Relaxed structures from a DFT study of interstitial O in a stack of monoclinic HfO2(001) between TaC(001) electrodes

They can include metastable forms and reference structures, such as a clean host or a free molecule. Learned potentials proposed many of the starting structures, and made any amorphous part.

A periodic cell (C65Hf60O121Ta65), relaxed in r2SCAN:
311
Lattice="11.465 0 0 0.1213 11.555 0 0.0955 0.932 28.1631" pbc="T T T"
Ta 11.332 0.51 0.029
C 10.847 2.762 0.018
C 3.804 3.596 0.001
C 1.186 5.413 0.005
Ta 3.347 5.778 0.041
C 10.052 7.2 0.005
Ta 5.143 8.613 0.044
Ta 9.737 9.421 0.022
C 9.125 0.104 0.064
Ta 4.209 1.377 0.068
Ta 8.756 2.379 0.077
Ta 1.578 3.194 0.079
Ta 6.053 3.978 0.083
Ta 7.91 6.707 0.06
Ta 0.831 7.63 0.073
C 4.831 10.743 0.091
Ta 7.08 11.251 0.09
Ta 10.474 5.033 0.202
Ta 5.589 6.283 2.145
C 11.313 0.534 2.22
Ta 2.045 0.955 2.215
C 4.257 1.408 2.225
Ta 6.484 1.878 2.19
C 8.682 2.317 2.241
C 1.623 3.191 2.227
Ta 3.853 3.623 2.238
C 6.034 4.084 2.245
C 10.466 4.988 2.245
C 3.422 5.86 2.217
C 7.829 6.762 2.219
C 0.805 7.644 2.234
Ta 3.01 8.097 2.224
C 5.223 8.534 2.219
Ta 7.45 8.96 2.175
C 9.642 9.428 2.216
Ta 0.377 9.889 2.235
C 2.597 10.301 2.208
C 7.021 11.196 2.237
Ta 10.873 2.702 2.253
Ta 8.195 4.569 2.265
Ta 1.27 5.43 2.266
Ta 10.057 7.261 2.26
Ta 4.795 10.756 2.266
Ta 9.255 11.609 2.252
C 2.046 0.979 4.446
Ta 4.274 1.409 4.445
C 6.461 1.87 4.439
Ta 1.612 3.219 4.447
C 3.83 3.644 4.439
Ta 6.04 4.105 4.445
C 8.254 4.546 4.443
C 5.623 6.319 4.444
Ta 7.815 6.779 4.443
C 3.003 8.091 4.445
C 0.383 9.869 4.442
Ta 2.581 10.291 4.439
C 9.215 11.658 4.443
Ta 11.311 0.563 4.452
Ta 8.648 2.316 4.454
C 10.882 2.766 4.463
Ta 10.467 4.987 4.454
C 1.207 5.423 4.462
Ta 3.43 5.891 4.452
C 10.045 7.209 4.478
Ta 0.796 7.626 4.484
Ta 5.223 8.538 4.467
C 7.426 8.982 4.458
Ta 9.63 9.422 4.46
C 4.793 10.752 4.459
Ta 7.007 11.189 4.461
C 8.663 2.33 6.639
Ta 3.804 3.659 6.641
C 6.027 4.101 6.647
Ta 8.255 4.565 6.621
Ta 0.381 9.913 6.642
Ta 9.219 11.645 6.633
C 11.305 0.554 6.659
Ta 2.057 1.001 6.678
C 4.243 1.422 6.653
Ta 6.434 1.88 6.688
Ta 10.889 2.767 6.703
C 1.627 3.207 6.688
C 10.463 4.995 6.691
Ta 1.209 5.407 6.668
C 3.415 5.876 6.696
Ta 5.638 6.322 6.737
C 7.827 6.765 6.675
Ta 9.991 7.224 6.712
C 0.776 7.653 6.678
Ta 3.02 8.088 6.662
C 5.213 8.541 6.713
C 9.634 9.443 6.671
C 2.569 10.315 6.704
Ta 4.768 10.739 6.659
C 7 11.208 6.653
Ta 7.419 8.985 6.753
Ta 11.285 0.662 8.82
Ta 4.231 1.353 8.823
Ta 8.632 2.344 8.782
C 3.825 3.64 8.829
Ta 5.985 4.026 8.807
C 8.239 4.534 8.803
Ta 0.78 7.619 8.827
Ta 9.722 9.567 8.832
C 0.349 9.889 8.831
Ta 7.03 11.297 8.799
C 2.07 0.997 8.929
C 6.428 1.887 8.926
Ta 1.683 3.264 8.889
Ta 10.491 4.941 8.865
Ta 3.376 5.886 8.891
Ta 7.868 6.619 8.869
C 2.962 8.103 8.897
Ta 5.155 8.631 8.876
Ta 2.47 10.27 8.918
C 4.766 10.742 8.931
C 9.236 11.707 8.857
C 10.839 2.802 9.015
C 1.204 5.424 8.958
C 5.631 6.292 8.991
C 9.984 7.174 9.018
C 7.491 9.082 8.971
O 4.345 1.452 10.93
O 8.381 2.45 10.906
O 7.809 6.423 10.936
O 0.232 7.67 10.922
O 0.137 1.037 10.978
O 1.829 2.991 11.024
O 3.709 5.537 10.998
O 5.857 8.475 10.965
O 9.77 9.875 11.024
O 1.79 10.581 11
O 7.036 11.42 11.035
O 6.032 4.014 11.101
Hf 6.359 1.889 11.151
O 10.323 4.864 11.228
Hf 5.743 6.037 11.18
Hf 7.677 9.542 11.208
Hf 10.222 2.71 11.444
O 3.331 8.182 11.43
Hf 2.433 0.891 11.46
Hf 9.807 6.802 11.466
Hf 11.214 10.896 12.007
Hf 1.632 7.888 12.223
Hf 2.709 4.299 12.256
O 9.762 0.89 12.438
O 8.558 8.216 12.519
Hf 4.662 9.09 12.483
O 3.754 10.867 12.682
O 1.728 5.989 12.771
O 3.275 2.451 13.221
O 5.558 7.151 13.184
O 0.916 9.476 13.269
O 6.58 9.767 13.333
O 1.43 0.547 13.37
O 6.057 1.545 13.516
O 9.412 3.101 13.461
O 11.006 7.187 13.482
O 4.264 4.819 13.62
O 1.11 3.826 13.773
O 8.3 6.003 13.814
O 3.41 8.499 14.036
O 10.418 10.727 14.012
Hf 7.445 7.776 14.138
Hf 2.547 10.485 14.345
Hf 9.572 1.115 14.39
Hf 4.948 3.078 14.418
Hf 0.491 5.673 14.47
Hf 1.739 2.158 14.72
Hf 6.308 11.32 14.695
Hf 8.592 4.353 14.811
Hf 4.209 6.628 14.807
Hf 10.938 8.951 14.825
O 11.241 1.75 15.2
O 6.627 3.964 15.163
O 8.946 8.585 15.228
O 4.374 11.038 15.197
O 2.159 6.32 15.297
O 8.208 11.673 15.502
O 10.518 4.71 15.688
O 3.609 2.426 15.79
O 6.061 6.994 15.759
O 1.378 9.352 15.813
O 2.132 11.835 16.002
O 8.94 2.519 16.059
O 11.345 7.149 16.126
O 6.641 9.607 16.063
O 4.407 4.929 16.204
O 5.85 1.039 16.415
O 1.357 3.268 16.546
O 3.756 7.772 16.6
O 10.549 10.056 16.625
O 8.272 5.431 16.657
Hf 10.823 2.866 16.986
Hf 1.759 7.496 17.045
Hf 8.533 9.739 16.952
Hf 4.004 12.093 16.997
Hf 6.269 5.179 17.063
Hf 7.586 1.571 17.337
Hf 3.08 3.902 17.449
Hf 9.984 6.187 17.427
Hf 5.451 8.499 17.394
Hf 0.832 10.773 17.4
O 11.256 1.034 17.758
O 9.002 7.951 17.811
O 4.505 10.308 17.812
O 6.732 3.372 17.861
O 2.195 5.716 17.904
O 8.603 11.448 18.239
O 3.936 2.183 18.363
O 10.875 4.503 18.363
O 6.311 6.797 18.423
O 1.763 9.11 18.421
O 9.323 2.447 18.644
O 2.517 11.67 18.601
O 7.107 9.364 18.666
O 4.796 4.723 18.817
O 0.194 7.068 18.752
O 6.52 1.221 19.165
O 1.989 3.578 19.24
O 4.361 8.18 19.241
O 8.936 5.88 19.318
O 11.294 10.5 19.255
Hf 10.173 0.722 19.57
Hf 3.408 9.979 19.619
Hf 5.672 3.033 19.68
Hf 1.112 5.397 19.677
Hf 7.983 7.686 19.668
Hf 2.424 1.738 19.975
Hf 9.395 4.055 20.02
Hf 7.141 10.999 20.007
Hf 4.852 6.418 20.11
Hf 0.225 8.699 20.106
O 0.414 1.456 20.387
O 9.685 8.483 20.397
O 5.142 10.691 20.436
O 2.855 6.029 20.539
O 7.409 3.632 20.563
O 4.297 2.064 20.935
O 9.008 11.244 20.873
O 11.259 4.354 20.983
O 6.736 6.642 21.077
O 2.124 8.993 21.066
O 9.622 2.17 21.246
O 2.827 11.458 21.189
O 7.382 9.155 21.283
O 0.601 6.802 21.391
O 5.196 4.467 21.533
O 2.039 2.784 21.826
O 4.445 7.57 21.837
O 6.766 12.175 21.866
O 9.06 4.931 21.966
O 11.286 9.72 21.977
Hf 4.751 11.795 22.184
Hf 11.496 2.467 22.253
Hf 2.494 7.164 22.316
Hf 9.232 9.489 22.265
Hf 7.107 4.755 22.369
Hf 8.321 1.451 22.631
Hf 3.697 3.465 22.611
Hf 10.813 5.71 22.712
Hf 1.57 10.519 22.667
O 9.673 7.47 22.817
Hf 6.173 8.145 22.761
O 0.636 12.285 23.114
O 3.165 5.411 23.154
O 5.326 10.084 23.185
O 4.568 1.86 23.518
O 7.259 3.049 23.513
O 9.182 11.301 23.452
O 0.233 4.034 23.574
O 6.961 6.351 23.709
O 2.441 8.832 23.729
O 3.263 11.413 23.685
O 9.955 2.153 23.86
O 7.871 9.011 23.892
O 1.059 6.651 24.06
O 4.977 7.928 24.415
O 2.771 3.311 24.51
O 9.824 5.395 24.615
O 0.585 10.321 24.592
Hf 8.813 7.137 24.656
Hf 4.066 9.775 24.79
Hf 10.708 11.806 24.813
Hf 2.273 5.225 25.026
Hf 3.261 1.451 25.152
Hf 0.711 8.427 25.167
O 10.329 8.149 25.322
Hf 10.615 3.558 25.416
Hf 6.754 2.743 25.889
Hf 5.663 6.714 25.893
Hf 7.596 10.178 25.87
O 7.212 12.186 25.914
O 11.347 1.664 26.005
O 6.16 4.786 25.991
O 3.57 6.386 25.997
O 4.744 2.173 26.131
O 8.736 3.19 26.117
O 0.923 4.356 26.135
O 7.547 7.765 26.107
O 5.562 9.804 26.093
O 9.6 10.656 26.059
O 3.096 11.188 26.078
C 2.17 1.911 28.019
C 6.61 2.768 28.119
C 5.691 7.178 28.075
C 3.129 9.002 28.084
C 7.557 9.946 28.081
C 0.508 10.799 28.088
C 8.38 5.478 28.157
Ta 2.679 11.232 28.155

A periodic cell (C65Hf60O121Ta65), relaxed in r2SCAN:
311
Lattice="11.465 0 0 0.1213 11.555 0 0.0955 0.932 28.1631" pbc="T T T"
Ta 11.332 0.51 0.029
C 10.847 2.762 0.018
C 3.804 3.596 0.001
C 1.186 5.413 0.005
Ta 3.347 5.778 0.041
C 10.052 7.2 0.005
Ta 5.143 8.613 0.044
Ta 9.737 9.421 0.022
C 9.125 0.104 0.064
Ta 4.209 1.377 0.068
Ta 8.756 2.378 0.077
Ta 1.578 3.194 0.079
Ta 6.053 3.978 0.083
Ta 7.91 6.707 0.06
Ta 0.831 7.63 0.074
C 4.831 10.743 0.091
Ta 7.08 11.251 0.09
Ta 10.474 5.033 0.202
Ta 5.589 6.283 2.145
C 11.313 0.534 2.22
Ta 2.045 0.955 2.215
C 4.257 1.408 2.225
Ta 6.484 1.878 2.19
C 8.682 2.317 2.241
C 1.623 3.191 2.227
Ta 3.853 3.623 2.238
C 6.034 4.084 2.245
C 10.466 4.988 2.245
C 3.421 5.86 2.217
C 7.829 6.762 2.219
C 0.805 7.643 2.234
Ta 3.01 8.097 2.224
C 5.223 8.534 2.219
Ta 7.45 8.96 2.176
C 9.642 9.428 2.216
Ta 0.377 9.889 2.235
C 2.596 10.301 2.208
C 7.02 11.196 2.237
Ta 10.873 2.702 2.253
Ta 8.195 4.569 2.265
Ta 1.27 5.43 2.266
Ta 10.056 7.261 2.26
Ta 4.794 10.756 2.266
Ta 9.254 11.609 2.252
C 2.045 0.979 4.446
Ta 4.274 1.409 4.445
C 6.461 1.87 4.439
Ta 1.612 3.219 4.447
C 3.83 3.644 4.439
Ta 6.039 4.105 4.445
C 8.254 4.546 4.443
C 5.623 6.319 4.444
Ta 7.815 6.779 4.443
C 3.003 8.091 4.445
C 0.383 9.869 4.442
Ta 2.58 10.291 4.439
C 9.215 11.658 4.443
Ta 11.31 0.563 4.452
Ta 8.648 2.316 4.454
C 10.882 2.766 4.463
Ta 10.467 4.987 4.454
C 1.207 5.423 4.462
Ta 3.429 5.891 4.452
C 10.044 7.209 4.478
Ta 0.796 7.626 4.484
Ta 5.223 8.538 4.467
C 7.426 8.982 4.458
Ta 9.629 9.422 4.46
C 4.792 10.752 4.459
Ta 7.007 11.189 4.461
C 8.662 2.33 6.639
Ta 3.803 3.659 6.641
C 6.027 4.101 6.647
Ta 8.255 4.564 6.621
Ta 0.38 9.913 6.642
Ta 9.219 11.645 6.633
C 11.305 0.554 6.659
Ta 2.057 1.001 6.678
C 4.243 1.422 6.653
Ta 6.434 1.88 6.688
Ta 10.889 2.767 6.703
C 1.627 3.207 6.688
C 10.462 4.995 6.691
Ta 1.209 5.407 6.668
C 3.415 5.876 6.696
Ta 5.638 6.322 6.737
C 7.826 6.765 6.675
Ta 9.991 7.224 6.712
C 0.776 7.653 6.678
Ta 3.02 8.088 6.662
C 5.212 8.541 6.713
C 9.634 9.443 6.671
C 2.569 10.315 6.704
Ta 4.767 10.74 6.659
C 6.999 11.208 6.653
Ta 7.419 8.985 6.752
Ta 11.285 0.662 8.82
Ta 4.231 1.353 8.823
Ta 8.632 2.344 8.782
C 3.825 3.64 8.829
Ta 5.985 4.026 8.807
C 8.239 4.534 8.803
Ta 0.78 7.619 8.827
Ta 9.722 9.568 8.832
C 0.349 9.889 8.831
Ta 7.03 11.297 8.799
C 2.069 0.997 8.929
C 6.427 1.887 8.926
Ta 1.683 3.264 8.889
Ta 10.491 4.941 8.865
Ta 3.376 5.886 8.891
Ta 7.868 6.619 8.869
C 2.962 8.103 8.897
Ta 5.155 8.631 8.876
Ta 2.47 10.27 8.918
C 4.766 10.742 8.931
C 9.235 11.707 8.857
C 10.839 2.802 9.015
C 1.203 5.424 8.958
C 5.631 6.292 8.991
C 9.984 7.173 9.018
C 7.491 9.083 8.971
O 4.345 1.452 10.93
O 8.381 2.45 10.906
O 7.809 6.423 10.935
O 0.232 7.67 10.922
O 0.137 1.037 10.978
O 1.828 2.991 11.024
O 3.709 5.537 10.998
O 5.857 8.475 10.965
O 9.77 9.874 11.024
O 1.79 10.581 11
O 7.036 11.42 11.035
O 6.032 4.014 11.101
Hf 6.359 1.889 11.151
O 10.323 4.865 11.227
Hf 5.743 6.037 11.18
Hf 7.677 9.542 11.208
Hf 10.222 2.71 11.443
O 3.331 8.182 11.429
Hf 2.433 0.891 11.46
Hf 9.807 6.802 11.465
Hf 11.214 10.896 12.007
Hf 1.633 7.888 12.223
Hf 2.709 4.299 12.255
O 9.762 0.89 12.438
O 8.558 8.216 12.519
Hf 4.662 9.09 12.483
O 3.754 10.867 12.682
O 1.728 5.989 12.771
O 3.274 2.451 13.221
O 5.558 7.151 13.184
O 0.916 9.476 13.269
O 6.58 9.767 13.333
O 1.43 0.547 13.37
O 6.057 1.545 13.516
O 9.411 3.1 13.461
O 11.006 7.187 13.482
O 4.264 4.819 13.62
O 1.11 3.826 13.773
O 8.299 6.003 13.814
O 3.41 8.498 14.035
O 10.418 10.726 14.012
Hf 7.445 7.776 14.138
Hf 2.547 10.485 14.344
Hf 9.571 1.114 14.39
Hf 4.948 3.078 14.418
Hf 0.491 5.673 14.47
Hf 1.739 2.158 14.72
Hf 6.308 11.32 14.695
Hf 8.592 4.352 14.811
Hf 4.208 6.628 14.807
Hf 10.938 8.95 14.825
O 11.241 1.75 15.2
O 6.626 3.964 15.163
O 8.945 8.585 15.228
O 4.374 11.038 15.198
O 2.159 6.319 15.297
O 8.207 11.673 15.502
O 10.518 4.71 15.688
O 3.608 2.426 15.79
O 6.061 6.994 15.758
O 1.378 9.352 15.813
O 2.131 11.835 16.002
O 8.94 2.519 16.059
O 11.345 7.149 16.126
O 6.641 9.607 16.064
O 4.407 4.929 16.204
O 5.85 1.039 16.415
O 1.357 3.268 16.546
O 3.756 7.772 16.6
O 10.549 10.056 16.625
O 8.271 5.431 16.657
Hf 10.823 2.865 16.986
Hf 1.759 7.496 17.045
Hf 8.532 9.738 16.952
Hf 4.003 12.092 16.997
Hf 6.269 5.179 17.063
Hf 7.585 1.571 17.337
Hf 3.079 3.902 17.449
Hf 9.983 6.186 17.427
Hf 5.45 8.499 17.394
Hf 0.832 10.772 17.4
O 11.256 1.034 17.758
O 9.002 7.951 17.811
O 4.505 10.308 17.812
O 6.732 3.372 17.861
O 2.195 5.716 17.904
O 8.603 11.448 18.239
O 3.936 2.183 18.363
O 10.875 4.503 18.363
O 6.311 6.797 18.423
O 1.763 9.11 18.42
O 9.322 2.447 18.644
O 2.517 11.67 18.601
O 7.107 9.364 18.666
O 4.795 4.723 18.818
O 0.194 7.068 18.752
O 6.52 1.221 19.165
O 1.989 3.578 19.24
O 4.361 8.18 19.241
O 8.936 5.88 19.318
O 11.294 10.499 19.255
Hf 10.173 0.721 19.57
Hf 3.408 9.978 19.619
Hf 5.672 3.033 19.681
Hf 1.112 5.397 19.677
Hf 7.983 7.686 19.668
Hf 2.423 1.737 19.975
Hf 9.395 4.055 20.02
Hf 7.141 10.999 20.007
Hf 4.851 6.418 20.11
Hf 0.225 8.699 20.106
O 0.414 1.456 20.387
O 9.685 8.483 20.397
O 5.141 10.691 20.436
O 2.854 6.029 20.54
O 7.409 3.632 20.564
O 4.296 2.064 20.935
O 9.008 11.244 20.873
O 11.259 4.354 20.984
O 6.736 6.642 21.077
O 2.124 8.993 21.067
O 9.621 2.17 21.246
O 2.827 11.458 21.189
O 7.381 9.155 21.284
O 0.601 6.802 21.391
O 5.196 4.467 21.534
O 2.039 2.784 21.826
O 4.444 7.57 21.837
O 6.766 12.175 21.867
O 9.06 4.931 21.967
O 11.285 9.72 21.977
Hf 4.75 11.795 22.184
Hf 11.495 2.467 22.253
Hf 2.494 7.163 22.317
Hf 9.231 9.489 22.265
Hf 7.106 4.755 22.37
Hf 8.321 1.451 22.631
Hf 3.697 3.465 22.611
Hf 10.813 5.709 22.713
Hf 1.57 10.519 22.667
O 9.673 7.47 22.818
Hf 6.172 8.145 22.761
O 0.635 12.285 23.114
O 3.164 5.411 23.155
O 5.326 10.084 23.185
O 4.568 1.86 23.519
O 7.258 3.049 23.514
O 9.181 11.301 23.452
O 0.233 4.034 23.574
O 6.961 6.351 23.709
O 2.44 8.832 23.729
O 3.262 11.413 23.685
O 9.954 2.153 23.86
O 7.87 9.011 23.893
O 1.059 6.651 24.06
O 4.976 7.928 24.415
O 2.771 3.311 24.51
O 9.824 5.395 24.616
O 0.584 10.322 24.592
Hf 8.813 7.137 24.656
Hf 4.066 9.775 24.791
Hf 10.708 11.806 24.813
Hf 2.272 5.225 25.026
Hf 3.261 1.451 25.152
Hf 0.71 8.427 25.167
O 10.329 8.149 25.322
Hf 10.615 3.558 25.416
Hf 6.753 2.743 25.888
Hf 5.662 6.714 25.894
Hf 7.595 10.178 25.87
O 7.211 12.186 25.914
O 11.347 1.664 26.006
O 6.16 4.786 25.991
O 3.57 6.386 25.997
O 4.743 2.173 26.131
O 8.736 3.19 26.117
O 0.923 4.356 26.136
O 7.546 7.765 26.107
O 5.562 9.804 26.093
O 9.599 10.656 26.059
O 3.096 11.189 26.079
C 2.17 1.911 28.02
C 6.609 2.768 28.119
C 5.691 7.179 28.075
C 3.129 9.002 28.084
C 7.557 9.946 28.081
C 0.508 10.799 28.088
C 8.379 5.478 28.157
Ta 2.679 11.232 28.156

A periodic cell (C65Hf60O121Ta65), relaxed in r2SCAN:
311
Lattice="11.465 0 0 0.1213 11.555 0 0.0955 0.932 28.1631" pbc="T T T"
Ta 11.332 0.51 0.029
C 10.847 2.762 0.018
C 3.804 3.596 0
C 1.186 5.413 0.005
Ta 3.347 5.778 0.041
C 10.052 7.2 0.004
Ta 5.143 8.613 0.043
Ta 9.737 9.421 0.021
C 9.125 0.104 0.063
Ta 4.209 1.377 0.068
Ta 8.756 2.379 0.077
Ta 1.578 3.194 0.078
Ta 6.053 3.978 0.083
Ta 7.91 6.707 0.06
Ta 0.831 7.63 0.073
C 4.831 10.743 0.09
Ta 7.08 11.251 0.089
Ta 10.474 5.033 0.201
Ta 5.589 6.283 2.145
C 11.313 0.534 2.22
Ta 2.045 0.955 2.214
C 4.257 1.408 2.224
Ta 6.484 1.878 2.19
C 8.682 2.317 2.24
C 1.623 3.191 2.227
Ta 3.853 3.623 2.237
C 6.034 4.084 2.244
C 10.466 4.988 2.245
C 3.421 5.86 2.217
C 7.829 6.762 2.218
C 0.805 7.644 2.233
Ta 3.01 8.097 2.223
C 5.223 8.535 2.218
Ta 7.45 8.96 2.175
C 9.642 9.428 2.216
Ta 0.377 9.889 2.234
C 2.597 10.302 2.208
C 7.02 11.196 2.236
Ta 10.873 2.702 2.252
Ta 8.195 4.569 2.265
Ta 1.27 5.43 2.266
Ta 10.057 7.261 2.259
Ta 4.794 10.756 2.266
Ta 9.254 11.609 2.252
C 2.045 0.979 4.446
Ta 4.274 1.409 4.445
C 6.461 1.87 4.439
Ta 1.612 3.219 4.447
C 3.83 3.644 4.439
Ta 6.039 4.105 4.444
C 8.254 4.546 4.442
C 5.623 6.319 4.444
Ta 7.815 6.779 4.442
C 3.003 8.091 4.445
C 0.383 9.869 4.441
Ta 2.581 10.291 4.439
C 9.215 11.658 4.442
Ta 11.31 0.563 4.452
Ta 8.648 2.316 4.454
C 10.882 2.766 4.462
Ta 10.467 4.987 4.454
C 1.207 5.423 4.461
Ta 3.429 5.891 4.452
C 10.044 7.209 4.477
Ta 0.796 7.626 4.483
Ta 5.223 8.538 4.467
C 7.426 8.982 4.458
Ta 9.63 9.422 4.46
C 4.793 10.753 4.459
Ta 7.007 11.189 4.46
C 8.663 2.33 6.638
Ta 3.803 3.659 6.64
C 6.027 4.101 6.646
Ta 8.255 4.565 6.62
Ta 0.38 9.913 6.641
Ta 9.219 11.645 6.632
C 11.305 0.554 6.658
Ta 2.057 1.001 6.678
C 4.243 1.422 6.652
Ta 6.433 1.88 6.688
Ta 10.889 2.767 6.702
C 1.627 3.207 6.687
C 10.462 4.995 6.69
Ta 1.209 5.407 6.668
C 3.415 5.876 6.696
Ta 5.638 6.322 6.737
C 7.827 6.765 6.674
Ta 9.991 7.224 6.711
C 0.776 7.653 6.678
Ta 3.02 8.088 6.662
C 5.213 8.541 6.713
C 9.634 9.443 6.671
C 2.569 10.316 6.704
Ta 4.768 10.739 6.659
C 6.999 11.208 6.652
Ta 7.419 8.986 6.752
Ta 11.285 0.662 8.82
Ta 4.231 1.353 8.823
Ta 8.632 2.344 8.782
C 3.825 3.64 8.829
Ta 5.985 4.027 8.806
C 8.239 4.534 8.803
Ta 0.78 7.619 8.826
Ta 9.722 9.567 8.832
C 0.349 9.889 8.831
Ta 7.03 11.297 8.799
C 2.069 0.997 8.929
C 6.427 1.887 8.925
Ta 1.683 3.264 8.889
Ta 10.491 4.941 8.864
Ta 3.376 5.886 8.891
Ta 7.868 6.619 8.869
C 2.962 8.103 8.896
Ta 5.155 8.631 8.876
Ta 2.47 10.27 8.917
C 4.766 10.742 8.931
C 9.235 11.707 8.856
C 10.839 2.802 9.015
C 1.203 5.424 8.958
C 5.631 6.292 8.991
C 9.984 7.174 9.018
C 7.491 9.083 8.971
O 4.345 1.452 10.929
O 8.381 2.451 10.905
O 7.809 6.423 10.935
O 0.232 7.67 10.922
O 0.136 1.038 10.978
O 1.829 2.991 11.024
O 3.709 5.538 10.997
O 5.857 8.475 10.964
O 9.77 9.874 11.023
O 1.788 10.581 11.001
O 7.036 11.42 11.035
O 6.032 4.014 11.101
Hf 6.358 1.889 11.151
O 10.323 4.865 11.227
Hf 5.743 6.038 11.18
Hf 7.678 9.543 11.207
Hf 10.222 2.71 11.444
O 3.332 8.183 11.429
Hf 2.433 0.891 11.46
Hf 9.807 6.803 11.465
Hf 11.214 10.896 12.007
Hf 1.633 7.89 12.221
Hf 2.709 4.3 12.255
O 9.761 0.89 12.438
O 8.558 8.216 12.519
Hf 4.662 9.091 12.483
O 3.754 10.868 12.681
O 1.729 5.991 12.77
O 3.275 2.452 13.221
O 5.558 7.151 13.183
O 0.916 9.476 13.269
O 6.58 9.768 13.332
O 1.43 0.548 13.369
O 6.057 1.546 13.515
O 9.412 3.101 13.46
O 11.006 7.187 13.482
O 4.265 4.82 13.619
O 1.11 3.827 13.772
O 8.299 6.003 13.813
O 3.41 8.499 14.035
O 10.418 10.727 14.012
Hf 7.445 7.776 14.138
Hf 2.547 10.486 14.344
Hf 9.572 1.115 14.39
Hf 4.948 3.079 14.418
Hf 0.491 5.674 14.47
Hf 1.739 2.159 14.72
Hf 6.308 11.321 14.694
Hf 8.592 4.353 14.81
Hf 4.209 6.629 14.806
Hf 10.938 8.951 14.825
O 11.241 1.751 15.2
O 6.627 3.965 15.163
O 8.946 8.586 15.227
O 4.374 11.039 15.197
O 2.159 6.32 15.297
O 8.208 11.674 15.502
O 10.518 4.711 15.687
O 3.609 2.426 15.789
O 6.061 6.994 15.758
O 1.378 9.352 15.813
O 2.132 11.836 16.001
O 8.94 2.519 16.058
O 11.345 7.149 16.125
O 6.641 9.607 16.063
O 4.407 4.929 16.203
O 5.85 1.039 16.415
O 1.357 3.269 16.546
O 3.756 7.773 16.599
O 10.549 10.056 16.624
O 8.272 5.432 16.656
Hf 10.823 2.866 16.985
Hf 1.759 7.497 17.044
Hf 8.533 9.739 16.952
Hf 4.003 12.093 16.996
Hf 6.269 5.18 17.062
Hf 7.586 1.572 17.337
Hf 3.08 3.903 17.448
Hf 9.984 6.187 17.427
Hf 5.45 8.5 17.394
Hf 0.832 10.773 17.399
O 11.256 1.034 17.758
O 9.002 7.951 17.811
O 4.505 10.308 17.811
O 6.732 3.372 17.861
O 2.196 5.717 17.904
O 8.603 11.449 18.239
O 3.936 2.184 18.363
O 10.875 4.504 18.363
O 6.311 6.798 18.423
O 1.763 9.11 18.42
O 9.323 2.447 18.644
O 2.517 11.671 18.601
O 7.107 9.365 18.665
O 4.795 4.723 18.817
O 0.194 7.068 18.752
O 6.52 1.222 19.165
O 1.989 3.578 19.239
O 4.361 8.18 19.241
O 8.936 5.88 19.318
O 11.294 10.5 19.255
Hf 10.173 0.722 19.57
Hf 3.408 9.979 19.618
Hf 5.672 3.034 19.68
Hf 1.112 5.397 19.676
Hf 7.983 7.686 19.668
Hf 2.423 1.738 19.974
Hf 9.395 4.055 20.019
Hf 7.141 10.999 20.007
Hf 4.852 6.418 20.11
Hf 0.225 8.699 20.106
O 0.414 1.456 20.387
O 9.685 8.484 20.396
O 5.142 10.691 20.435
O 2.855 6.03 20.539
O 7.409 3.633 20.563
O 4.297 2.065 20.935
O 9.008 11.245 20.873
O 11.259 4.354 20.983
O 6.736 6.643 21.076
O 2.124 8.994 21.066
O 9.622 2.17 21.246
O 2.827 11.458 21.189
O 7.382 9.156 21.283
O 0.601 6.802 21.391
O 5.196 4.468 21.533
O 2.039 2.784 21.826
O 4.445 7.571 21.837
O 6.766 12.175 21.866
O 9.06 4.931 21.966
O 11.286 9.72 21.977
Hf 4.751 11.795 22.184
Hf 11.495 2.467 22.253
Hf 2.494 7.164 22.316
Hf 9.231 9.489 22.265
Hf 7.106 4.756 22.369
Hf 8.321 1.452 22.631
Hf 3.697 3.465 22.611
Hf 10.813 5.71 22.712
Hf 1.57 10.519 22.667
O 9.673 7.471 22.817
Hf 6.173 8.145 22.761
O 0.636 12.286 23.114
O 3.165 5.411 23.154
O 5.326 10.084 23.185
O 4.568 1.861 23.518
O 7.259 3.05 23.513
O 9.182 11.302 23.452
O 0.233 4.035 23.573
O 6.961 6.351 23.709
O 2.44 8.832 23.728
O 3.263 11.413 23.685
O 9.954 2.153 23.86
O 7.87 9.011 23.892
O 1.059 6.651 24.059
O 4.977 7.928 24.415
O 2.771 3.312 24.51
O 9.824 5.395 24.615
O 0.585 10.322 24.592
Hf 8.813 7.137 24.655
Hf 4.066 9.776 24.79
Hf 10.708 11.807 24.812
Hf 2.272 5.225 25.026
Hf 3.261 1.451 25.152
Hf 0.711 8.427 25.166
O 10.329 8.149 25.322
Hf 10.615 3.559 25.416
Hf 6.754 2.744 25.888
Hf 5.662 6.714 25.893
Hf 7.596 10.178 25.87
O 7.212 12.187 25.913
O 11.347 1.664 26.005
O 6.16 4.786 25.99
O 3.57 6.386 25.997
O 4.743 2.173 26.13
O 8.736 3.191 26.116
O 0.923 4.356 26.135
O 7.547 7.766 26.106
O 5.562 9.804 26.092
O 9.599 10.656 26.059
O 3.096 11.189 26.078
C 2.17 1.911 28.019
C 6.609 2.769 28.119
C 5.691 7.179 28.075
C 3.129 9.002 28.084
C 7.557 9.946 28.08
C 0.508 10.799 28.088
C 8.379 5.478 28.156
Ta 2.679 11.232 28.155
